Relaxed structures from a DFT study of the (11-27)[1-100] symmetric tilt grain boundary in hcp Hf

They can include metastable forms and reference structures, such as a clean host or a free molecule. Learned potentials proposed many of the starting structures, and made any amorphous part.

One form of the boundary (Hf74), relaxed in r2SCAN:
74
Lattice="5.54 0 0 -2.77 12.2796 0 0 0 24.596" pbc="T T T"
Hf 1.804 1.999 0.29
Hf -1.865 8.858 0.53
Hf 4.635 3.422 0.971
Hf 0.966 10.281 1.211
Hf 1.818 4.846 1.573
Hf -1.821 11.828 1.968
Hf -0.931 6.419 2.191
Hf 3.642 0.941 2.487
Hf 1.894 7.737 2.824
Hf 1.014 2.34 3.341
Hf -1.018 9.361 3.554
Hf 3.59 3.977 3.955
Hf 1.875 10.864 4.1
Hf 0.806 5.151 4.376
Hf -0.993 12.226 5.114
Hf 3.921 6.842 5.191
Hf 4.591 1.513 5.408
Hf 0.964 8.463 5.52
Hf 1.877 2.732 6.9
Hf -0.906 4.254 6.9
Hf 1.719 5.884 6.9
Hf -1.804 9.611 6.9
Hf 1.116 11.119 6.9
Hf 0.964 8.463 8.279
Hf 4.591 1.513 8.391
Hf 3.921 6.842 8.608
Hf -0.993 12.226 8.685
Hf 0.806 5.151 9.424
Hf 1.875 10.864 9.699
Hf 3.59 3.977 9.844
Hf -1.018 9.361 10.245
Hf 1.014 2.34 10.459
Hf 1.894 7.737 10.975
Hf 3.642 0.941 11.312
Hf -0.931 6.419 11.608
Hf -1.821 11.828 11.831
Hf 1.818 4.846 12.226
Hf 0.966 10.281 12.588
Hf 4.635 3.422 12.828
Hf -1.865 8.858 13.269
Hf 1.804 1.999 13.509
Hf 0.952 7.433 13.871
Hf 4.591 0.452 14.266
Hf 3.701 5.861 14.489
Hf -0.872 11.338 14.785
Hf 0.876 4.542 15.122
Hf 1.756 9.94 15.639
Hf 3.788 2.919 15.852
Hf -0.82 8.303 16.253
Hf 0.895 1.415 16.398
Hf 1.964 7.128 16.674
Hf 3.763 0.053 17.412
Hf -1.151 5.438 17.489
Hf -1.821 10.767 17.706
Hf 1.806 3.817 17.818
Hf 1.654 1.161 19.198
Hf 4.574 2.668 19.198
Hf 1.051 6.396 19.198
Hf 3.676 8.026 19.198
Hf 0.893 9.548 19.198
Hf 1.806 3.817 20.577
Hf -1.821 10.767 20.689
Hf -1.151 5.438 20.906
Hf 3.763 0.053 20.983
Hf 1.964 7.128 21.722
Hf 0.895 1.415 21.997
Hf -0.82 8.303 22.142
Hf 3.788 2.919 22.543
Hf 1.756 9.94 22.757
Hf 0.876 4.542 23.273
Hf -0.872 11.338 23.61
Hf 3.701 5.861 23.906
Hf 4.591 0.452 24.129
Hf 0.952 7.433 24.524

One form of the boundary (Hf80), relaxed in r2SCAN:
80
Lattice="5.54 0 0 -2.77 12.2796 0 0 0 26.5401" pbc="T T T"
Hf -2.021 11.194 0.092
Hf 2.567 5.732 0.457
Hf 3.451 0.318 0.924
Hf -0.203 7.337 1.166
Hf 0.822 1.887 1.521
Hf 2.523 8.777 1.711
Hf 3.6 3.109 1.988
Hf 0.51 4.827 2.714
Hf -0.187 10.217 2.669
Hf 2.579 11.672 3.044
Hf 3.423 6.346 3.27
Hf 0.565 7.663 4.248
Hf 2.647 0.731 4.389
Hf -0.111 2.263 4.447
Hf 2.604 3.865 4.476
Hf 3.358 9.08 4.587
Hf -0.439 4.964 5.899
Hf -2.595 11.847 6.023
Hf 2.406 6.363 6.057
Hf 0.294 10.315 6.209
Hf 1.843 3.171 6.965
Hf 4.65 2.118 7.436
Hf 2.987 9.085 7.353
Hf 0.039 7.432 7.728
Hf 2.151 0.412 8.079
Hf 3.082 5.734 8.682
Hf 2.001 11.348 8.906
Hf 0.251 4.529 9.139
Hf -0.657 9.902 9.415
Hf 2.958 2.912 9.847
Hf 2.075 8.318 10.091
Hf 0.23 1.549 10.398
Hf -0.66 6.954 10.79
Hf 2.916 0.064 11.137
Hf 2.069 5.426 11.513
Hf 3.001 10.853 11.846
Hf -0.691 4.022 12.068
Hf 0.237 9.482 12.399
Hf 2.062 2.497 12.814
Hf 2.965 7.955 13.049
Hf 4.791 1.086 13.362
Hf 0.203 6.548 13.727
Hf -0.681 11.962 14.194
Hf 2.973 4.943 14.436
Hf 1.948 10.392 14.791
Hf 0.247 3.503 14.981
Hf -0.83 9.171 15.258
Hf 2.957 2.062 15.939
Hf 2.26 7.453 15.984
Hf 0.191 0.608 16.314
Hf -0.653 5.934 16.54
Hf 2.205 4.617 17.518
Hf 0.166 8.415 17.746
Hf 2.881 10.017 17.717
Hf 0.123 11.548 17.659
Hf -0.588 3.2 17.857
Hf 3.209 7.316 19.169
Hf 5.365 0.433 19.293
Hf 0.364 5.916 19.327
Hf 2.476 1.965 19.479
Hf 0.927 9.108 20.235
Hf -0.217 3.195 20.623
Hf -1.88 10.161 20.707
Hf 2.731 4.848 20.998
Hf 0.619 11.868 21.349
Hf -0.312 6.546 21.952
Hf 0.769 0.932 22.176
Hf 2.518 7.75 22.409
Hf 3.427 2.378 22.685
Hf -0.188 9.367 23.117
Hf 0.695 3.961 23.361
Hf 2.54 10.731 23.668
Hf 3.43 5.326 24.06
Hf -0.146 12.215 24.407
Hf 0.701 6.854 24.783
Hf -0.231 1.427 25.116
Hf 3.461 8.257 25.338
Hf 2.533 2.798 25.669
Hf 0.708 9.782 26.084
Hf -0.195 4.324 26.319

One form of the boundary (Hf154), relaxed in r2SCAN:
154
Lattice="11.0799 0 0 2.77 12.2796 0 0 0 25.667" pbc="T T T"
Hf 3.209 11.012 0.014
Hf 8.756 11.011 0.018
Hf 2.337 5.601 0.444
Hf 7.852 5.572 0.373
Hf 8.723 0.241 0.732
Hf 3.193 0.265 0.759
Hf 10.614 7.139 1.006
Hf 5.022 7.123 1.073
Hf 0.487 1.677 1.375
Hf 6.03 1.673 1.388
Hf 7.825 8.451 1.6
Hf 2.286 8.41 1.675
Hf 8.677 3.067 2.143
Hf 3.176 3.143 2.223
Hf 5.13 10.108 2.4
Hf 10.714 10.059 2.364
Hf 11.623 4.663 2.699
Hf 6.044 4.722 2.772
Hf 7.805 11.483 2.898
Hf 13.346 11.495 2.891
Hf 8.9 5.892 3.167
Hf 3.184 5.964 3.546
Hf 7.955 0.639 3.861
Hf 2.424 0.677 3.9
Hf 11.461 7.55 4.017
Hf 5.881 7.622 4.002
Hf 5.121 2.225 4.228
Hf 10.661 2.233 4.219
Hf 3.172 9.072 4.304
Hf 8.797 9.095 4.298
Hf 7.845 3.372 5.669
Hf 2.32 3.5 5.669
Hf 5.205 4.926 5.669
Hf 10.613 4.929 5.669
Hf 7.985 6.491 5.669
Hf 6.045 10.372 5.669
Hf 11.556 10.35 5.669
Hf 3.149 11.737 5.669
Hf 8.681 11.779 5.669
Hf 3.172 9.072 7.034
Hf 8.797 9.095 7.04
Hf 5.121 2.225 7.11
Hf 10.661 2.233 7.119
Hf 11.461 7.55 7.321
Hf 5.881 7.622 7.336
Hf 2.424 0.677 7.437
Hf 7.955 0.639 7.477
Hf 3.184 5.964 7.792
Hf 8.9 5.892 8.171
Hf 7.805 11.483 8.44
Hf 13.346 11.495 8.447
Hf 6.044 4.722 8.566
Hf 11.623 4.663 8.638
Hf 5.13 10.108 8.938
Hf 10.714 10.059 8.974
Hf 3.176 3.143 9.114
Hf 8.677 3.067 9.194
Hf 2.286 8.41 9.663
Hf 7.825 8.451 9.738
Hf 0.487 1.677 9.963
Hf 6.03 1.673 9.95
Hf 5.022 7.123 10.265
Hf 10.614 7.139 10.331
Hf 8.723 0.241 10.605
Hf 3.193 0.265 10.578
Hf 2.337 5.601 10.894
Hf 7.852 5.572 10.965
Hf 3.209 11.012 11.324
Hf 8.756 11.011 11.32
Hf 5.075 4.172 11.531
Hf 10.613 4.184 11.564
Hf 5.989 9.592 11.93
Hf 11.534 9.576 11.988
Hf 2.316 2.704 12.183
Hf 7.861 2.688 12.241
Hf 3.237 8.095 12.607
Hf 8.775 8.107 12.641
Hf 10.641 1.268 12.848
Hf 5.094 1.269 12.851
Hf 5.998 6.708 13.207
Hf 11.513 6.679 13.277
Hf 5.127 12.039 13.566
Hf 10.657 12.015 13.593
Hf 3.236 5.141 13.84
Hf 8.828 5.157 13.906
Hf 7.82 10.606 14.221
Hf 13.362 10.603 14.209
Hf 6.025 3.828 14.434
Hf 11.564 3.869 14.508
Hf 5.172 9.213 14.977
Hf 10.674 9.137 15.057
Hf 3.136 2.221 15.198
Hf 8.72 2.172 15.233
Hf 2.227 7.617 15.533
Hf 7.806 7.558 15.605
Hf 0.504 0.785 15.724
Hf 6.045 0.797 15.732
Hf 4.95 6.387 16.001
Hf 10.666 6.316 16.379
Hf 5.895 11.641 16.695
Hf 11.426 11.603 16.734
Hf 7.969 4.658 16.835
Hf 2.389 4.73 16.85
Hf 5.053 3.185 17.131
Hf 10.678 3.208 17.137
Hf 3.189 10.047 17.052
Hf 8.729 10.055 17.061
Hf 5.169 0.5 18.502
Hf 10.701 0.542 18.502
Hf 2.294 1.929 18.502
Hf 7.805 1.908 18.502
Hf 5.864 5.788 18.502
Hf 3.237 7.351 18.502
Hf 8.645 7.353 18.502
Hf 11.53 8.78 18.502
Hf 6.005 8.908 18.502
Hf 5.053 3.185 19.874
Hf 10.678 3.208 19.868
Hf 8.729 10.055 19.944
Hf 3.189 10.047 19.953
Hf 2.389 4.73 20.155
Hf 7.969 4.658 20.17
Hf 5.895 11.641 20.31
Hf 11.426 11.603 20.271
Hf 10.666 6.316 20.625
Hf 4.95 6.387 21.004
Hf 0.504 0.785 21.281
Hf 6.045 0.797 21.273
Hf 7.806 7.558 21.4
Hf 2.227 7.617 21.472
Hf 3.136 2.221 21.807
Hf 8.72 2.172 21.772
Hf 10.674 9.137 21.948
Hf 5.172 9.213 22.028
Hf 11.564 3.869 22.497
Hf 6.025 3.828 22.571
Hf 7.82 10.606 22.784
Hf 13.362 10.603 22.796
Hf 8.828 5.157 23.098
Hf 3.236 5.141 23.165
Hf 5.127 12.039 23.439
Hf 10.657 12.015 23.412
Hf 11.513 6.679 23.728
Hf 5.998 6.708 23.798
Hf 5.094 1.269 24.154
Hf 10.641 1.268 24.157
Hf 3.237 8.095 24.398
Hf 8.775 8.107 24.364
Hf 2.316 2.704 24.822
Hf 7.861 2.688 24.763
Hf 11.534 9.576 25.017
Hf 5.989 9.592 25.075
Hf 10.613 4.184 25.441
Hf 5.075 4.172 25.474

One form of the boundary (Hf80), relaxed in r2SCAN:
80
Lattice="5.54 0 0 -2.77 12.2796 0 0 0 26.5399" pbc="T T T"
Hf 1.155 4.713 0.091
Hf -0.683 11.565 0.423
Hf 4.01 6.204 0.8
Hf 4.815 0.813 1.146
Hf 1.155 7.689 1.537
Hf 2.081 2.178 1.846
Hf -1.572 9.052 2.089
Hf -0.728 3.761 2.521
Hf 1.134 10.669 2.797
Hf 2.155 5.209 3.031
Hf -1.696 11.873 3.253
Hf -0.764 6.552 3.858
Hf 4.116 1.291 4.208
Hf 2.276 8.256 4.5
Hf 1.168 2.945 4.583
Hf -0.459 9.312 4.972
Hf 3.861 4.173 5.726
Hf 1.748 0.223 5.879
Hf 1.212 5.706 5.914
Hf 1.823 11.103 6.038
Hf 0.796 2.939 7.349
Hf -1.264 6.872 7.543
Hf 1.494 8.403 7.49
Hf -1.22 10.005 7.461
Hf 3.589 1.523 7.688
Hf 0.731 0.207 8.666
Hf 1.575 5.533 8.892
Hf 0.875 10.967 9.223
Hf 4.341 4.079 9.267
Hf 3.323 9.249 9.949
Hf 1.631 2.638 10.225
Hf 0.561 8.028 10.416
Hf 4.357 1.198 10.769
Hf 3.473 6.458 11.012
Hf -1.183 11.872 11.479
Hf 0.635 5.054 11.844
Hf 1.579 10.465 12.158
Hf 3.446 3.643 12.392
Hf -1.149 8.938 12.807
Hf 0.692 2.117 13.138
Hf 1.615 7.567 13.361
Hf 3.453 0.715 13.693
Hf -1.24 6.076 14.07
Hf -2.045 11.466 14.416
Hf 1.615 4.591 14.807
Hf 0.689 10.101 15.116
Hf 4.342 3.228 15.359
Hf 3.498 8.518 15.791
Hf 1.636 1.611 16.067
Hf 0.615 7.071 16.301
Hf 4.466 0.406 16.523
Hf 3.534 5.728 17.128
Hf -1.346 10.988 17.478
Hf 0.494 4.023 17.77
Hf 1.601 9.335 17.853
Hf 3.229 2.968 18.242
Hf -1.091 8.106 18.996
Hf 1.022 12.057 19.149
Hf 1.558 6.574 19.184
Hf 0.947 1.176 19.308
Hf 1.974 9.341 20.619
Hf 3.99 2.274 20.731
Hf 1.276 3.877 20.76
Hf 4.034 5.408 20.813
Hf -0.819 10.757 20.958
Hf 2.039 12.073 21.936
Hf 1.195 6.747 22.162
Hf 1.895 1.313 22.493
Hf -1.571 8.201 22.537
Hf -0.553 3.03 23.218
Hf 1.139 9.642 23.495
Hf 2.208 4.252 23.685
Hf -1.587 11.082 24.039
Hf -0.703 5.822 24.282
Hf 3.953 0.408 24.749
Hf 2.135 7.225 25.114
Hf 1.191 1.815 25.428
Hf -0.676 8.636 25.662
Hf 3.919 3.342 26.077
Hf 2.077 10.162 26.408

One form of the boundary (Hf154), relaxed in r2SCAN:
154
Lattice="11.0799 0 0 -2.77 12.2796 0 0 0 25.6657" pbc="T T T"
Hf 3.211 1.27 0.045
Hf 8.754 1.267 0.044
Hf -0.472 8.104 0.249
Hf 5.078 8.097 0.293
Hf 0.459 2.683 0.668
Hf 5.985 2.711 0.7
Hf 2.325 9.568 0.918
Hf 7.851 9.597 0.95
Hf 3.232 4.182 1.324
Hf 8.782 4.176 1.369
Hf -0.444 11.013 1.573
Hf 5.099 11.009 1.573
Hf 0.474 5.586 1.941
Hf 5.958 5.59 1.988
Hf 5.114 0.256 2.303
Hf 10.669 0.251 2.302
Hf 3.285 7.124 2.619
Hf 8.779 7.14 2.576
Hf 2.29 1.683 2.929
Hf 7.812 1.667 2.946
Hf 6.023 8.4 3.237
Hf 0.488 8.461 3.153
Hf -0.361 3.069 3.713
Hf 5.13 3.141 3.765
Hf 3.175 10.102 3.942
Hf 8.676 10.064 3.932
Hf 2.274 4.724 4.32
Hf 7.758 4.662 4.264
Hf 6.044 11.491 4.444
Hf 0.504 11.49 4.458
Hf -0.588 5.893 4.726
Hf 5.125 5.962 5.107
Hf 0.356 0.642 5.423
Hf 5.884 0.675 5.452
Hf 2.428 7.622 5.554
Hf 7.927 7.552 5.582
Hf 3.189 2.233 5.783
Hf 8.729 2.229 5.776
Hf -0.485 9.099 5.853
Hf 5.133 9.073 5.861
Hf 0.459 3.376 7.225
Hf 5.989 3.498 7.225
Hf 3.099 4.934 7.225
Hf 8.773 4.927 7.225
Hf 0.319 6.5 7.225
Hf 2.27 10.371 7.225
Hf 7.83 10.352 7.225
Hf 5.159 11.739 7.225
Hf -0.365 11.785 7.225
Hf -0.485 9.099 8.597
Hf 5.133 9.073 8.59
Hf 3.189 2.233 8.668
Hf 8.729 2.229 8.674
Hf 2.428 7.622 8.897
Hf 7.927 7.552 8.868
Hf 0.356 0.642 9.027
Hf 5.884 0.675 8.999
Hf 5.125 5.962 9.344
Hf -0.588 5.893 9.724
Hf 0.504 11.49 9.992
Hf 6.044 11.491 10.006
Hf 2.274 4.724 10.131
Hf 7.758 4.662 10.187
Hf 3.175 10.102 10.509
Hf 8.676 10.064 10.518
Hf -0.361 3.069 10.737
Hf 5.13 3.141 10.685
Hf 6.023 8.4 11.213
Hf 0.488 8.461 11.297
Hf 2.29 1.683 11.522
Hf 7.812 1.667 11.505
Hf 3.285 7.124 11.831
Hf 8.779 7.14 11.875
Hf 5.114 0.256 12.148
Hf 10.669 0.251 12.148
Hf 0.474 5.586 12.509
Hf 5.958 5.59 12.462
Hf -0.444 11.013 12.877
Hf 5.099 11.009 12.878
Hf 3.232 4.182 13.126
Hf 8.782 4.176 13.082
Hf 2.325 9.568 13.533
Hf 7.851 9.597 13.5
Hf 0.459 2.683 13.783
Hf 5.985 2.711 13.75
Hf -0.472 8.104 14.201
Hf 5.078 8.097 14.157
Hf 3.211 1.27 14.406
Hf 8.754 1.267 14.406
Hf 2.351 6.69 14.821
Hf 7.836 6.693 14.774
Hf -2.359 12.029 15.135
Hf 3.196 12.024 15.135
Hf -0.469 5.14 15.409
Hf 5.025 5.155 15.452
Hf 0.498 10.612 15.779
Hf 6.02 10.596 15.762
Hf 7.822 3.819 15.986
Hf 2.287 3.879 16.07
Hf 8.671 9.21 16.546
Hf 3.18 9.138 16.598
Hf -0.366 2.216 16.765
Hf 5.135 2.178 16.775
Hf 0.551 7.617 17.097
Hf 6.036 7.556 17.153
Hf 2.266 0.789 17.277
Hf 7.806 0.789 17.291
Hf 8.898 6.387 17.559
Hf 3.185 6.318 17.939
Hf 2.426 11.605 18.285
Hf 7.954 11.638 18.256
Hf 0.383 4.728 18.415
Hf 5.882 4.658 18.386
Hf 5.121 10.046 18.616
Hf -0.419 10.051 18.609
Hf 3.176 3.207 18.694
Hf 8.795 3.181 18.686
Hf 3.151 0.541 20.058
Hf 8.675 0.494 20.058
Hf 0.48 1.928 20.058
Hf 6.04 1.909 20.058
Hf 7.991 5.78 20.058
Hf 5.211 7.346 20.058
Hf -0.463 7.353 20.058
Hf 2.321 8.781 20.058
Hf 7.85 8.904 20.058
Hf 3.176 3.207 21.422
Hf 8.795 3.181 21.43
Hf 5.121 10.046 21.501
Hf -0.419 10.051 21.507
Hf 0.383 4.728 21.701
Hf 5.882 4.658 21.73
Hf 2.426 11.605 21.831
Hf 7.954 11.638 21.86
Hf 3.185 6.318 22.177
Hf 8.898 6.387 22.557
Hf 2.266 0.789 22.839
Hf 7.806 0.789 22.825
Hf 0.551 7.617 23.02
Hf 6.036 7.556 22.963
Hf 5.135 2.178 23.341
Hf -0.366 2.216 23.351
Hf 3.18 9.138 23.518
Hf 8.671 9.21 23.57
Hf 2.287 3.879 24.046
Hf 7.822 3.819 24.13
Hf 0.498 10.612 24.338
Hf 6.02 10.596 24.355
Hf -0.469 5.14 24.707
Hf 5.025 5.155 24.664
Hf -2.359 12.029 24.981
Hf 3.196 12.024 24.981
Hf 2.351 6.69 25.295
Hf 7.836 6.693 25.342

The cleaved cell (Hf74, net moment 2.6 μB), relaxed in r2SCAN:
74
Lattice="5.54 0 0 -2.77 12.2796 0 0 0 37.596" pbc="T T F"
Hf 0.882 8.248 6.962
Hf 4.605 1.327 7.236
Hf 3.682 6.838 7.499
Hf -0.894 12.158 7.781
Hf 0.916 5.414 7.996
Hf 1.845 10.793 8.439
Hf 3.757 3.889 8.777
Hf -0.929 9.283 9.031
Hf 0.918 2.371 9.271
Hf 1.915 7.8 9.699
Hf 3.659 0.957 10.009
Hf -0.884 6.365 10.285
Hf -1.825 11.741 10.618
Hf 1.817 4.839 10.874
Hf 0.945 10.322 11.366
Hf 4.639 3.436 11.687
Hf -1.833 8.878 12.072
Hf 1.825 2.023 12.283
Hf 0.948 7.447 12.638
Hf 4.592 0.49 13.027
Hf 3.708 5.93 13.248
Hf -0.874 11.365 13.595
Hf 0.95 4.566 13.871
Hf 1.777 9.954 14.401
Hf 3.768 2.917 14.65
Hf -0.803 8.326 15.017
Hf 0.89 1.49 15.145
Hf 1.984 7.133 15.43
Hf 3.8 0.067 16.177
Hf -1.115 5.449 16.239
Hf -1.805 10.78 16.499
Hf 1.824 3.864 16.602
Hf 1.692 1.19 17.956
Hf 4.598 2.672 17.979
Hf 1.06 6.42 17.968
Hf 3.703 8.032 17.961
Hf 0.921 9.572 17.968
Hf 1.799 3.841 19.348
Hf -1.83 10.787 19.461
Hf -1.158 5.458 19.676
Hf 3.766 0.063 19.758
Hf 1.955 7.155 20.488
Hf 0.884 1.457 20.768
Hf -0.825 8.333 20.91
Hf 3.771 2.922 21.288
Hf 1.758 9.956 21.547
Hf 0.897 4.566 22.045
Hf -0.878 11.351 22.361
Hf 3.688 5.899 22.684
Hf 4.581 0.473 22.915
Hf 0.927 7.447 23.314
Hf 1.805 2.02 23.674
Hf -1.86 8.862 23.923
Hf 4.622 3.441 24.28
Hf 0.936 10.325 24.597
Hf 1.81 4.904 24.941
Hf -1.835 11.795 25.259
Hf -0.948 6.404 25.56
Hf 3.681 0.971 25.874
Hf 1.866 7.836 26.219
Hf 0.926 2.345 26.7
Hf -0.944 9.234 26.947
Hf 3.658 3.843 27.283
Hf 1.881 10.761 27.588
Hf 0.886 5.305 27.895
Hf -0.896 12.159 28.279
Hf 3.692 6.798 28.579
Hf 4.553 1.386 28.81
Hf 0.931 8.302 29.136
Hf 1.854 2.91 29.581
Hf -1.863 9.689 29.789
Hf -0.912 4.332 30.071
Hf 0.921 11.121 30.352
Hf 1.875 5.742 30.634

The cleaved cell (Hf74, net moment 2.8 μB), relaxed in r2SCAN:
74
Lattice="5.54 0 0 -2.77 12.2796 0 0 0 37.596" pbc="T T F"
Hf 4.628 1.358 6.459
Hf -0.911 12.256 7.074
Hf 0.894 5.315 7.33
Hf 1.843 10.847 7.584
Hf 3.681 3.848 8.026
Hf -0.95 9.312 8.195
Hf 0.871 2.476 8.514
Hf 1.8 7.816 8.951
Hf 3.697 0.987 9.23
Hf -0.902 6.373 9.474
Hf -1.868 11.707 9.838
Hf 1.805 4.914 10.138
Hf 0.876 10.292 10.427
Hf 4.605 3.434 10.913
Hf -1.857 8.815 11.09
Hf 1.798 2.012 11.491
Hf 0.903 7.458 11.832
Hf 4.549 0.477 12.237
Hf 3.699 5.941 12.441
Hf -0.895 11.333 12.818
Hf 0.934 4.559 13.095
Hf 1.775 9.952 13.58
Hf 3.736 2.9 13.861
Hf -0.855 8.342 14.191
Hf 0.869 1.47 14.338
Hf 1.938 7.141 14.643
Hf 3.774 0.042 15.369
Hf -1.143 5.455 15.417
Hf -1.829 10.761 15.682
Hf 1.801 3.85 15.808
Hf 1.676 1.186 17.152
Hf 4.582 2.664 17.174
Hf 1.039 6.399 17.173
Hf 3.682 8.013 17.158
Hf 0.907 9.544 17.183
Hf 1.778 3.822 18.558
Hf -1.843 10.765 18.649
Hf -1.18 5.439 18.87
Hf 3.75 0.048 18.951
Hf 1.939 7.135 19.692
Hf 0.866 1.429 19.966
Hf -0.842 8.309 20.108
Hf 3.757 2.906 20.494
Hf 1.735 9.939 20.729
Hf 0.868 4.553 21.245
Hf -0.898 11.333 21.538
Hf 3.667 5.872 21.886
Hf 4.56 0.454 22.113
Hf 0.902 7.422 22.517
Hf 1.792 2.008 22.863
Hf -1.896 8.839 23.11
Hf 4.601 3.42 23.48
Hf 0.914 10.282 23.799
Hf 1.794 4.885 24.156
Hf -1.84 11.776 24.474
Hf -0.951 6.381 24.768
Hf 3.655 0.948 25.083
Hf 1.831 7.799 25.404
Hf 0.922 2.322 25.886
Hf -0.996 9.264 26.057
Hf 3.654 3.822 26.517
Hf 1.827 10.781 26.729
Hf 0.881 5.238 27.154
Hf -0.882 12.144 27.482
Hf 3.659 6.728 27.764
Hf 4.57 1.343 27.99
Hf 0.868 8.274 28.352
Hf 1.847 2.812 28.753
Hf -1.971 9.706 29.042
Hf -0.951 4.338 29.345
Hf 0.892 11.044 29.631
Hf 1.798 5.846 29.962
Hf -0.934 7.286 30.527
Hf 1.796 8.581 31.137
